Relaxed structures: Fm-3m Pb(100) on I4/mcm BaTe2(112)

6 cells of Pb(100) on 1 of BaTe2(112), with [011] along [11-1]; the film is strained by −3.2% and −3.4% in the plane and +5.9% along its normal. The learned potential PET-MAD placed the film on the substrate, for up to three pairs of terminations. DFT then relaxed up to 6 Å on each side of the interface, with the rest of the substrate held and the rest of the film rigid, and the same atoms of each slab alone.

The interface (14 Ba, 30 Pb and 28 Te atoms), relaxed in r2SCAN+rVV10:
72
Lattice="6.7786 0 0 0 10.1912 0 0 0 50.4" pbc="T T F"
Te 5.68 7.645 7.683
Te 4.517 1.152 8.607
Te 4.516 3.946 8.607
Ba 1.087 5.148 8.751
Ba 1.089 10.141 8.754
Te 3.592 7.648 9.509
Te 1.753 2.55 11.059
Ba 4.125 0.016 11.999
Ba 4.123 5.083 11.998
Te 0.747 6.253 12.024
Te 0.749 9.028 12.025
Te 6.461 2.548 12.932
Te 4.729 7.643 14.451
Ba 0.291 0 15.371
Te 3.68 1.152 15.371
Te 3.68 3.944 15.371
Ba 0.291 5.096 15.371
Te 2.631 7.643 16.292
Te 0.899 2.548 17.811
Ba 3.239 0 18.732
Ba 3.239 5.096 18.732
Te 6.628 6.247 18.732
Te 6.628 9.04 18.732
Te 5.579 2.548 19.652
Te 3.847 7.643 21.171
Ba 6.187 0 22.092
Te 2.798 1.152 22.092
Te 2.798 3.944 22.092
Ba 6.187 5.096 22.092
Te 1.748 7.643 23.013
Te 0.017 2.548 24.532
Ba 2.393 5.13 25.426
Te 5.808 6.263 25.432
Te 5.798 9.058 25.446
Ba 2.379 10.155 25.45
Te 4.694 2.564 26.386
Te 2.993 7.606 27.829
Te 1.869 3.953 28.808
Ba 5.266 5.127 28.769
Ba 5.136 10.18 28.793
Te 1.728 1.154 28.856
Te 0.571 7.715 29.678
Pb 2.214 1.043 32.085
Pb 2.2 4.392 32.051
Pb 2.25 7.829 32.248
Pb 5.506 7.886 32.268
Pb 5.551 1.092 32.394
Pb 5.558 4.494 32.442
Pb 3.913 2.79 34.737
Pb 0.556 6.181 34.704
Pb 0.536 9.584 34.692
Pb 0.56 2.781 34.755
Pb 3.925 6.173 34.87
Pb 3.921 9.607 34.864
Pb 2.187 1.082 37.345
Pb 5.576 1.082 37.345
Pb 2.187 4.479 37.345
Pb 5.576 4.479 37.345
Pb 2.187 7.877 37.345
Pb 5.576 7.877 37.345
Pb 0.485 2.776 40.075
Pb 3.875 2.776 40.075
Pb 0.485 6.173 40.075
Pb 3.875 6.173 40.075
Pb 0.485 9.57 40.075
Pb 3.875 9.57 40.075
Pb 2.185 1.078 42.592
Pb 5.574 1.078 42.592
Pb 2.185 4.475 42.592
Pb 5.574 4.475 42.592
Pb 2.185 7.872 42.592
Pb 5.574 7.872 42.592

The slab of I4/mcm BaTe2(112) alone (14 Ba and 28 Te atoms), relaxed in r2SCAN+rVV10:
42
Lattice="6.7786 0 0 0 10.1912 0 0 0 35.84" pbc="T T F"
Te 5.68 7.645 6.877
Te 4.517 1.152 7.801
Te 4.516 3.946 7.801
Ba 1.087 5.148 7.946
Ba 1.089 10.141 7.948
Te 3.592 7.648 8.703
Te 1.753 2.55 10.253
Ba 4.125 0.016 11.194
Ba 4.123 5.083 11.193
Te 0.747 6.253 11.218
Te 0.749 9.028 11.219
Te 6.461 2.548 12.126
Te 4.729 7.643 13.645
Ba 0.291 0 14.566
Te 3.68 1.152 14.566
Te 3.68 3.944 14.566
Ba 0.291 5.096 14.566
Te 2.631 7.643 15.486
Te 0.899 2.548 17.005
Ba 3.239 0 17.926
Ba 3.239 5.096 17.926
Te 6.628 6.247 17.926
Te 6.628 9.04 17.926
Te 5.579 2.548 18.847
Te 3.847 7.643 20.366
Ba 6.187 0 21.286
Te 2.798 1.152 21.286
Te 2.798 3.944 21.286
Ba 6.187 5.096 21.286
Te 1.748 7.643 22.207
Te 0.017 2.548 23.726
Te 5.729 6.243 24.632
Te 5.73 9.042 24.63
Ba 2.345 0.013 24.678
Ba 2.345 5.082 24.676
Te 4.719 2.549 25.594
Te 2.904 7.639 27.13
Ba 5.383 5.129 27.917
Ba 5.38 10.151 27.914
Te 1.95 1.14 28.032
Te 1.954 3.947 28.026
Te 0.788 7.642 28.937

The strained slab of Fm-3m Pb(100) alone (30 Pb atoms), relaxed in r2SCAN+rVV10:
30
Lattice="6.7786 0 0 0 10.1912 0 0 0 24" pbc="T T F"
Pb 2.232 1.077 6.929
Pb 5.622 1.077 6.929
Pb 2.232 4.474 6.929
Pb 5.622 4.474 6.929
Pb 2.232 7.871 6.929
Pb 5.622 7.871 6.929
Pb 0.536 2.774 9.352
Pb 3.925 2.774 9.352
Pb 0.536 6.171 9.352
Pb 3.925 6.171 9.352
Pb 0.536 9.568 9.352
Pb 3.925 9.568 9.352
Pb 2.235 1.078 11.993
Pb 5.624 1.078 11.993
Pb 2.235 4.475 11.993
Pb 5.624 4.475 11.993
Pb 2.235 7.872 11.993
Pb 5.624 7.872 11.993
Pb 0.533 2.772 14.723
Pb 3.922 2.772 14.723
Pb 0.533 6.169 14.723
Pb 3.922 6.169 14.723
Pb 0.533 9.566 14.723
Pb 3.922 9.566 14.723
Pb 2.232 1.074 17.239
Pb 5.622 1.074 17.239
Pb 2.232 4.471 17.239
Pb 5.622 4.471 17.239
Pb 2.232 7.868 17.239
Pb 5.622 7.868 17.239
